Relaxed structures from a DFT study of the Ge vacancy at the 90° Shockley partial in Ge (Fd-3m)

They can include metastable forms and reference structures, such as a clean host or a free molecule. Learned potentials proposed many of the starting structures, and made any amorphous part.

The defect in the dipole's cell (Ge575, charge -3, net moment 1 μB), relaxed in r2SCAN:
575
Lattice="19.6782 -19.7375 0.0104 21.9969 19.7375 -0.0297 0 0 16.0607" pbc="T T T"
Ge 20.491 -16.859 0.026
Ge 22.774 -16.022 0.019
Ge 15.721 -13.579 0.015
Ge 22.688 -13.564 0.011
Ge 18.039 -12.744 0.017
Ge 24.967 -12.697 0.005
Ge 11.007 -10.308 0.019
Ge 18.018 -10.273 0.01
Ge 24.945 -10.256 -0.002
Ge 20.34 -9.451 0.006
Ge 20.381 -6.986 0.004
Ge 15.733 -6.158 0.001
Ge 22.706 -6.161 -0.003
Ge 8.609 -6.146 0.012
Ge 8.524 -3.669 0.002
Ge 15.841 -3.687 0.001
Ge 22.827 -3.697 -0.004
Ge 36.258 -3.744 0.029
Ge 3.816 -2.878 0.029
Ge 18.216 -2.877 -0.002
Ge 31.856 -2.577 -0.003
Ge 18.54 -0.424 0.005
Ge 38.195 -0.435 0.036
Ge 35.829 0.341 0.026
Ge 35.482 2.809 0.001
Ge 7.671 2.917 -0.003
Ge 21.169 2.87 -0.004
Ge 14.362 3.022 0.014
Ge 30.689 3.536 -0.006
Ge 23.52 3.695 -0.006
Ge 37.79 3.688 0
Ge 16.666 3.769 -0.001
Ge 30.662 6.043 0.011
Ge 16.721 6.207 0.002
Ge 23.619 6.158 -0.006
Ge 32.997 6.923 -0.004
Ge 19.028 7.011 -0.005
Ge 25.964 6.964 -0.003
Ge 25.985 9.436 -0.003
Ge 19.041 9.461 0.002
Ge 14.45 10.276 0.019
Ge 21.347 10.285 -0.006
Ge 28.319 10.254 0.009
Ge 14.403 12.711 0.048
Ge 21.302 12.744 -0.002
Ge 28.285 12.734 -0.002
Ge 16.684 13.551 0.01
Ge 23.609 13.565 -0.005
Ge 23.507 16.026 0
Ge 18.847 16.845 0.013
Ge 3.481 -0.413 0.093
Ge 1.111 0.411 0.051
Ge 7.948 0.449 0.077
Ge 13.929 0.643 0.273
Ge 11.608 0.65 1.306
Ge 11.044 3.003 1.84
Ge 12.197 -6.084 1.944
Ge 12.235 -3.577 1.876
Ge 29.149 -0.513 1.912
Ge 24.391 0.394 1.924
Ge 8.715 7.075 1.933
Ge 17.024 -16.855 2.031
Ge 19.321 -16.019 2.032
Ge 19.227 -13.559 2.022
Ge 26.124 -13.525 1.997
Ge 14.51 -12.787 2.024
Ge 21.53 -12.733 2.016
Ge 14.507 -10.293 2.013
Ge 21.504 -10.274 2.01
Ge 28.379 -10.239 1.973
Ge 16.843 -9.457 2.021
Ge 30.691 -9.475 1.992
Ge 9.839 -9.443 2.027
Ge 23.806 -9.438 2.007
Ge 30.682 -7.055 1.986
Ge 16.882 -6.978 2.021
Ge 23.846 -6.986 2.003
Ge 9.842 -6.931 2.015
Ge 19.227 -6.165 2.014
Ge 26.157 -6.168 1.987
Ge 32.931 -6.148 2.046
Ge 5.024 -3.688 2.04
Ge 19.343 -3.697 2.015
Ge 26.279 -3.716 1.984
Ge 32.833 -3.689 2.007
Ge 21.695 -2.872 2
Ge 28.601 -2.932 1.977
Ge 35.117 -2.888 2.034
Ge 7.348 -2.827 2.047
Ge 14.682 -2.814 1.986
Ge 34.529 -0.476 1.99
Ge 22.006 -0.418 1.983
Ge 17.504 0.425 2.034
Ge 39.335 0.416 2.012
Ge 31.824 2.644 2.041
Ge 4.259 2.888 2.02
Ge 17.728 2.884 2.01
Ge 24.69 2.851 1.983
Ge 27.091 3.622 1.97
Ge 34.199 3.55 2.009
Ge 20.052 3.706 2.004
Ge 6.505 3.77 1.982
Ge 13.274 3.902 1.994
Ge 27.144 6.108 1.989
Ge 34.176 6.059 2.002
Ge 20.15 6.165 2.002
Ge 13.299 6.307 2.005
Ge 29.508 6.9 2.026
Ge 15.608 7.045 2.009
Ge 22.473 6.993 2
Ge 29.51 9.41 2.013
Ge 15.603 9.474 2.018
Ge 22.498 9.456 2.003
Ge 17.896 10.293 2.008
Ge 24.822 10.276 2.001
Ge 17.844 12.738 2.01
Ge 24.788 12.745 2.004
Ge 20.135 13.564 2.006
Ge 27.11 13.579 2.006
Ge 20.026 16.015 2.006
Ge 22.309 16.85 2.004
Ge 21.99 19.313 2.017
Ge 15.186 -0.383 2.082
Ge 4.66 0.435 2.097
Ge 7.077 -0.355 2.201
Ge 31.704 0.11 2.314
Ge 11.743 -0.355 3.611
Ge 27.825 0.326 3.838
Ge 11.129 -2.764 3.911
Ge 25.463 -0.433 3.943
Ge 35.83 0.373 3.917
Ge 9.886 3.858 3.861
Ge 9.873 6.283 3.916
Ge 20.501 -16.85 4.04
Ge 22.782 -16.011 4.037
Ge 15.732 -13.575 4.029
Ge 22.687 -13.559 4.025
Ge 18.049 -12.744 4.03
Ge 24.975 -12.726 4.016
Ge 11.005 -10.311 4.031
Ge 18.026 -10.277 4.023
Ge 24.942 -10.281 4.011
Ge 20.347 -9.455 4.018
Ge 27.234 -9.459 3.991
Ge 13.333 -9.431 4.011
Ge 20.387 -6.992 4.015
Ge 27.245 -7.031 3.999
Ge 13.351 -6.925 3.988
Ge 29.553 -6.291 4
Ge 22.708 -6.16 4.007
Ge 8.679 -6.057 4.033
Ge 15.715 -6.129 4.026
Ge 29.582 -3.886 4.001
Ge 22.83 -3.702 4
Ge 36.276 -3.736 4.021
Ge 15.795 -3.646 4.032
Ge 8.666 -3.534 4.027
Ge 3.787 -2.883 4.037
Ge 18.193 -2.861 4.023
Ge 25.159 -2.883 3.982
Ge 3.462 -0.419 4.046
Ge 38.21 -0.423 4.005
Ge 1.13 0.423 4.029
Ge 20.899 0.414 4.022
Ge 28.22 2.772 4.001
Ge 35.503 2.836 4.009
Ge 14.298 2.91 3.977
Ge 21.183 2.87 4.005
Ge 7.62 3.017 4.017
Ge 16.611 3.715 4.011
Ge 23.536 3.691 3.988
Ge 37.813 3.696 4.01
Ge 16.699 6.17 4.012
Ge 23.631 6.161 3.999
Ge 33 6.916 4.012
Ge 19.01 6.988 4.007
Ge 25.979 6.968 3.991
Ge 12.161 7.082 4.008
Ge 19.03 9.442 4.007
Ge 12.151 9.502 4.009
Ge 26.004 9.451 4.001
Ge 14.452 10.295 4.016
Ge 21.335 10.274 4.01
Ge 28.344 10.288 4.008
Ge 14.411 12.731 4.019
Ge 21.293 12.733 4.011
Ge 28.333 12.788 4.007
Ge 16.695 13.557 4.018
Ge 23.598 13.556 4.009
Ge 23.489 16.014 4.008
Ge 18.864 16.854 4.009
Ge 18.52 -0.408 4.079
Ge 14.04 0.448 4.061
Ge 30.673 3.484 4.068
Ge 30.664 6.017 4.052
Ge 31.804 -2.964 4.154
Ge 8.047 0.628 4.304
Ge 31.278 -0.602 4.725
Ge 10.358 0.642 5.345
Ge 28.966 -0.626 5.758
Ge 10.924 2.984 5.869
Ge 19.223 -13.565 6.042
Ge 26.122 -13.509 6.038
Ge 14.549 -12.743 6.036
Ge 21.527 -12.74 6.036
Ge 14.525 -10.264 6.018
Ge 21.495 -10.281 6.03
Ge 28.388 -10.254 5.993
Ge 23.798 -9.453 6.018
Ge 30.687 -9.451 6.028
Ge 9.836 -9.448 6.038
Ge 16.859 -9.445 6.028
Ge 16.894 -6.975 6.022
Ge 23.825 -7.004 6.018
Ge 30.684 -7.03 6.032
Ge 9.84 -6.941 6.037
Ge 19.238 -6.164 6.02
Ge 26.13 -6.196 6.006
Ge 12.19 -6.091 6.011
Ge 26.203 -3.758 6.006
Ge 5.005 -3.706 6.032
Ge 19.356 -3.701 6.016
Ge 12.22 -3.587 5.986
Ge 28.506 -3.006 5.986
Ge 21.708 -2.872 6.008
Ge 35.169 -2.905 6.044
Ge 7.31 -2.821 6.023
Ge 22.031 -0.421 6.013
Ge 34.927 -0.429 6.018
Ge 24.383 0.409 5.97
Ge 39.372 0.416 6.001
Ge 4.263 2.9 6.035
Ge 17.714 2.875 6.02
Ge 24.666 2.865 6.002
Ge 13.235 3.747 5.994
Ge 20.047 3.698 6.008
Ge 27.046 3.658 5.985
Ge 34.314 3.661 6.042
Ge 6.515 3.793 6.045
Ge 27.126 6.134 6.005
Ge 34.226 6.137 6.023
Ge 13.268 6.194 5.998
Ge 20.147 6.16 6.012
Ge 29.484 6.932 6.024
Ge 15.572 7.008 6.014
Ge 22.473 6.982 6.007
Ge 8.732 7.05 5.953
Ge 22.497 9.447 6.012
Ge 29.501 9.431 6.019
Ge 15.582 9.454 6.02
Ge 17.888 10.262 6.013
Ge 24.82 10.264 6.009
Ge 17.85 12.707 6.009
Ge 24.782 12.733 6.011
Ge 20.135 13.561 6.018
Ge 27.1 13.566 6.009
Ge 20.033 16.019 6.015
Ge 22.321 16.851 6.019
Ge 22.047 19.322 6.02
Ge 17.017 -16.859 6.055
Ge 19.318 -16.026 6.052
Ge 32.981 -6.245 6.072
Ge 32.947 -3.824 6.115
Ge 14.636 -2.813 6.065
Ge 6.797 -0.382 6.134
Ge 4.49 0.431 6.08
Ge 17.334 0.43 6.088
Ge 31.999 2.771 6.125
Ge 14.905 -0.346 6.199
Ge 32.636 0.367 6.479
Ge 10.224 -0.389 7.624
Ge 27.957 0.339 7.843
Ge 10.847 -2.801 7.918
Ge 9.888 3.841 7.911
Ge 22.693 -13.558 8.044
Ge 24.973 -12.692 8.037
Ge 18.02 -10.269 8.043
Ge 24.95 -10.248 8.03
Ge 13.341 -9.456 8.028
Ge 20.342 -9.448 8.037
Ge 27.251 -9.428 8.002
Ge 13.376 -6.966 8.003
Ge 20.378 -6.985 8.035
Ge 27.275 -6.987 8.014
Ge 15.732 -6.158 8.031
Ge 22.703 -6.16 8.027
Ge 29.582 -6.183 8.036
Ge 8.607 -6.144 8.041
Ge 36.312 -3.789 8.025
Ge 8.522 -3.667 8.032
Ge 15.839 -3.687 8.03
Ge 22.816 -3.698 8.025
Ge 29.618 -3.736 8.039
Ge 18.215 -2.877 8.024
Ge 25.149 -2.874 8.011
Ge 18.542 -0.424 8.029
Ge 25.535 -0.429 7.951
Ge 38.34 -0.43 8.035
Ge 20.882 0.416 8
Ge 36.034 0.376 8.012
Ge 28.219 2.808 7.976
Ge 7.67 2.917 8.028
Ge 21.167 2.871 8.019
Ge 14.363 3.02 8.041
Ge 23.517 3.695 8.009
Ge 37.817 3.703 8.046
Ge 16.666 3.77 8.023
Ge 30.648 6.08 8.035
Ge 16.721 6.208 8.022
Ge 23.617 6.159 8.018
Ge 9.866 6.263 7.962
Ge 32.997 6.929 8.028
Ge 12.165 7.04 8.002
Ge 19.029 7.01 8.021
Ge 25.961 6.965 8.014
Ge 25.982 9.437 8.02
Ge 12.159 9.461 8.007
Ge 19.042 9.459 8.024
Ge 14.459 10.26 8.041
Ge 21.348 10.283 8.021
Ge 28.314 10.262 8.024
Ge 21.303 12.742 8.025
Ge 28.282 12.74 8.019
Ge 16.714 13.514 8.019
Ge 23.611 13.563 8.024
Ge 23.508 16.024 8.028
Ge 18.885 16.838 8.033
Ge 20.498 -16.855 8.063
Ge 22.78 -16.017 8.053
Ge 15.729 -13.567 8.053
Ge 18.047 -12.738 8.051
Ge 11.004 -10.301 8.05
Ge 3.816 -2.879 8.059
Ge 3.491 -0.414 8.133
Ge 1.129 0.415 8.098
Ge 7.943 0.448 8.11
Ge 35.515 2.817 8.062
Ge 30.633 3.576 8.052
Ge 14.427 12.691 8.07
Ge 31.93 -2.975 8.171
Ge 13.932 0.641 8.302
Ge 32.502 -0.639 8.75
Ge 11.609 0.647 9.334
Ge 34.785 -0.634 9.842
Ge 12.236 -3.575 9.904
Ge 11.046 3 9.87
Ge 26.123 -13.528 10.029
Ge 21.53 -12.733 10.048
Ge 14.497 -10.303 10.046
Ge 21.501 -10.275 10.042
Ge 28.377 -10.249 10.006
Ge 30.69 -9.492 10.023
Ge 23.804 -9.438 10.039
Ge 30.681 -7.074 10.029
Ge 23.837 -6.985 10.034
Ge 9.842 -6.927 10.044
Ge 19.22 -6.169 10.044
Ge 26.147 -6.166 10.024
Ge 12.196 -6.08 9.975
Ge 19.332 -3.701 10.045
Ge 26.245 -3.712 10.022
Ge 21.681 -2.874 10.03
Ge 14.684 -2.813 10.016
Ge 21.976 -0.418 10.012
Ge 28.819 -0.449 9.98
Ge 24.346 0.407 9.956
Ge 17.729 2.887 10.037
Ge 24.666 2.861 10.011
Ge 27.058 3.644 10.006
Ge 20.054 3.707 10.033
Ge 6.506 3.766 10.015
Ge 13.276 3.898 10.023
Ge 34.151 6.04 10.036
Ge 27.131 6.127 10.015
Ge 20.15 6.167 10.032
Ge 13.302 6.302 10.033
Ge 29.487 6.94 10.049
Ge 15.612 7.034 10.035
Ge 22.473 6.991 10.029
Ge 8.715 7.067 9.964
Ge 29.5 9.437 10.03
Ge 15.61 9.46 10.045
Ge 22.496 9.455 10.033
Ge 17.903 10.282 10.035
Ge 24.821 10.273 10.03
Ge 17.857 12.724 10.041
Ge 24.786 12.743 10.036
Ge 20.143 13.559 10.038
Ge 27.109 13.576 10.035
Ge 20.036 16.011 10.043
Ge 22.317 16.847 10.038
Ge 17.029 -16.859 10.078
Ge 19.324 -16.019 10.07
Ge 19.227 -13.56 10.057
Ge 14.494 -12.801 10.059
Ge 16.835 -9.465 10.053
Ge 9.836 -9.436 10.058
Ge 16.875 -6.984 10.052
Ge 32.97 -6.283 10.117
Ge 5.021 -3.692 10.072
Ge 35.214 -3.03 10.061
Ge 28.559 -2.913 10.06
Ge 7.346 -2.829 10.079
Ge 15.191 -0.382 10.111
Ge 4.659 0.432 10.139
Ge 17.51 0.427 10.061
Ge 39.343 0.412 10.079
Ge 31.688 2.765 10.143
Ge 4.26 2.885 10.054
Ge 34.157 3.515 10.057
Ge 21.998 19.31 10.064
Ge 32.944 -3.863 10.182
Ge 7.076 -0.357 10.237
Ge 31.107 0.347 10.467
Ge 11.746 -0.356 11.64
Ge 11.13 -2.765 11.941
Ge 9.887 3.851 11.891
Ge 9.873 6.274 11.947
Ge 24.972 -12.73 12.046
Ge 24.938 -10.286 12.041
Ge 20.337 -9.463 12.049
Ge 27.23 -9.466 12.021
Ge 13.329 -9.431 12.043
Ge 20.377 -6.999 12.045
Ge 27.237 -7.039 12.029
Ge 13.35 -6.925 12.017
Ge 29.545 -6.302 12.033
Ge 22.696 -6.165 12.04
Ge 29.58 -3.896 12.044
Ge 22.808 -3.706 12.032
Ge 25.129 -2.882 12.024
Ge 25.365 -0.423 12
Ge 38.115 -0.438 12.024
Ge 35.678 0.317 11.994
Ge 27.677 0.381 11.957
Ge 28.176 2.818 12.045
Ge 14.3 2.91 12.008
Ge 21.18 2.872 12.04
Ge 7.622 3.012 12.048
Ge 16.614 3.715 12.043
Ge 23.532 3.693 12.03
Ge 37.775 3.667 12.039
Ge 16.701 6.169 12.046
Ge 23.63 6.162 12.033
Ge 19.011 6.99 12.041
Ge 25.978 6.97 12.031
Ge 12.161 7.069 12.037
Ge 19.029 9.445 12.047
Ge 12.153 9.485 12.041
Ge 26.002 9.453 12.035
Ge 21.336 10.273 12.044
Ge 28.342 10.29 12.042
Ge 28.332 12.787 12.038
Ge 23.597 13.553 12.043
Ge 23.485 16.011 12.047
Ge 20.501 -16.855 12.076
Ge 22.781 -16.015 12.069
Ge 15.711 -13.598 12.063
Ge 22.685 -13.563 12.056
Ge 18.032 -12.759 12.061
Ge 11.002 -10.311 12.06
Ge 18.015 -10.29 12.055
Ge 8.679 -6.058 12.064
Ge 15.713 -6.13 12.058
Ge 36.313 -3.782 12.099
Ge 15.794 -3.646 12.063
Ge 8.665 -3.535 12.058
Ge 3.785 -2.889 12.072
Ge 18.191 -2.86 12.056
Ge 3.452 -0.425 12.087
Ge 18.517 -0.406 12.114
Ge 1.116 0.417 12.082
Ge 14.044 0.447 12.091
Ge 20.895 0.416 12.063
Ge 35.449 2.801 12.057
Ge 30.627 6.091 12.08
Ge 32.987 6.916 12.051
Ge 14.466 10.244 12.059
Ge 14.439 12.661 12.095
Ge 21.291 12.732 12.05
Ge 16.708 13.519 12.058
Ge 18.876 16.849 12.051
Ge 31.81 -3 12.198
Ge 30.603 3.602 12.178
Ge 8.052 0.623 12.336
Ge 31.3 -0.629 12.765
Ge 10.363 0.64 13.377
Ge 28.948 -0.657 13.744
Ge 10.925 2.983 13.901
Ge 14.519 -10.277 14.047
Ge 28.382 -10.265 14.022
Ge 23.791 -9.461 14.048
Ge 23.816 -7.013 14.046
Ge 26.119 -6.206 14.034
Ge 12.19 -6.091 14.042
Ge 26.19 -3.77 14.03
Ge 19.354 -3.702 14.049
Ge 12.221 -3.587 14.017
Ge 28.49 -3.034 14.03
Ge 21.703 -2.872 14.048
Ge 24.662 2.869 14.048
Ge 13.237 3.746 14.025
Ge 20.048 3.698 14.045
Ge 13.269 6.192 14.032
Ge 20.147 6.162 14.047
Ge 8.728 7.042 13.981
Ge 22.474 6.982 14.043
Ge 22.497 9.446 14.047
Ge 24.821 10.263 14.045
Ge 24.782 12.731 14.046
Ge 27.102 13.56 14.046
Ge 16.994 -16.873 14.08
Ge 19.299 -16.04 14.077
Ge 19.212 -13.577 14.071
Ge 26.119 -13.515 14.068
Ge 14.524 -12.761 14.065
Ge 21.517 -12.749 14.065
Ge 21.488 -10.29 14.059
Ge 16.851 -9.451 14.059
Ge 30.681 -9.469 14.053
Ge 9.836 -9.449 14.071
Ge 30.678 -7.055 14.059
Ge 16.892 -6.979 14.052
Ge 9.841 -6.942 14.067
Ge 32.968 -6.259 14.096
Ge 19.235 -6.165 14.052
Ge 5.006 -3.711 14.067
Ge 35.125 -2.948 14.072
Ge 7.31 -2.824 14.055
Ge 14.636 -2.813 14.097
Ge 34.712 -0.512 14.09
Ge 22.022 -0.42 14.064
Ge 4.493 0.428 14.11
Ge 17.333 0.431 14.123
Ge 24.369 0.412 14.054
Ge 39.264 0.392 14.051
Ge 31.922 2.606 14.093
Ge 4.263 2.896 14.065
Ge 17.714 2.877 14.055
Ge 34.213 3.61 14.071
Ge 27.041 3.662 14.055
Ge 6.514 3.788 14.074
Ge 27.125 6.138 14.05
Ge 34.203 6.096 14.053
Ge 29.48 6.948 14.083
Ge 15.575 6.999 14.055
Ge 15.586 9.44 14.073
Ge 29.497 9.438 14.06
Ge 17.886 10.266 14.058
Ge 17.842 12.714 14.071
Ge 20.128 13.564 14.057
Ge 20.025 16.023 14.068
Ge 22.313 16.852 14.058
Ge 21.98 19.316 14.054
Ge 32.888 -3.847 14.207
Ge 6.799 -0.385 14.165
Ge 14.904 -0.345 14.232
Ge 32.395 0.119 14.836
Ge 10.229 -0.39 15.655
Ge 10.849 -2.803 15.949
Ge 28.074 0.296 15.9
Ge 9.889 3.843 15.941
Ge 27.244 -9.435 16.028
Ge 13.378 -6.968 16.032
Ge 27.273 -6.997 16.037
Ge 29.573 -6.19 16.049
Ge 29.7 -3.756 16.029
Ge 25.163 -2.877 16.044
Ge 25.609 -0.438 15.993
Ge 20.881 0.416 16.046
Ge 28.268 2.78 16.013
Ge 9.865 6.265 15.992
Ge 12.163 7.043 16.034
Ge 12.156 9.464 16.039
Ge 13.343 -9.458 16.057
